Relaxed surfaces of Ba3ZrTi2N6 (Pmmn)

Miller indices refer to the conventional cell with roughly a = 12.1 Å, b = 4.0 Å, c = 8.2 Å. A slab's termination, or an adsorbate's site, needn't be the most stable one. Unless it was free, the lattice is the bulk crystal's, which may come from another functional.

A (001) slab with H added as an adsorbate (Ba12HN24Ti8Zr4, net moment 0.3 μB), relaxed in r2SCAN with the first 24 atoms held:
49
Lattice="8.1033 0 0 0 12.117 0 0 0 21.3769" pbc="T T F"
Ba 3.039 7.038 6.576
Ba 7.09 7.038 6.576
Ba 3.039 11.138 6.576
Ba 7.09 11.138 6.576
Ba 3.039 3.029 6.797
Ba 7.09 3.029 6.797
N 1.013 9.088 6.804
N 5.065 9.088 6.804
N 1.013 0.956 6.953
N 5.065 0.956 6.953
N 1.013 5.102 6.953
N 5.065 5.102 6.953
Ti 1.013 0.963 8.756
Ti 5.065 0.963 8.756
Ti 1.013 5.096 8.756
Ti 5.065 5.096 8.756
Zr 1.013 9.088 8.779
Zr 5.065 9.088 8.779
N 1.013 3.029 9.286
N 5.065 3.029 9.286
N 3.039 0.961 9.356
N 7.09 0.961 9.356
N 3.039 5.098 9.356
N 7.09 5.098 9.356
N 1.012 7.018 9.522
N 5.066 7.018 9.522
N 1.012 11.157 9.522
N 5.066 11.157 9.522
N 3.039 9.088 9.605
N 7.09 9.088 9.578
Zr 3.039 3.029 10.079
Zr 7.09 3.029 10.089
Ti 3.039 7.025 10.114
Ti 7.091 7.03 10.094
Ti 7.09 11.146 10.095
Ti 3.039 11.15 10.114
N 3.039 7.004 11.917
N 7.091 7.014 11.909
N 3.039 11.172 11.918
N 7.091 11.162 11.909
N 3.039 3.03 12.102
N 7.09 3.029 12.055
Ba 1.025 9.088 12.088
Ba 5.052 9.088 12.088
Ba 0.939 0.889 12.308
Ba 5.139 0.888 12.307
Ba 0.939 5.17 12.308
Ba 5.139 5.171 12.307
H 3.046 3.033 13.124
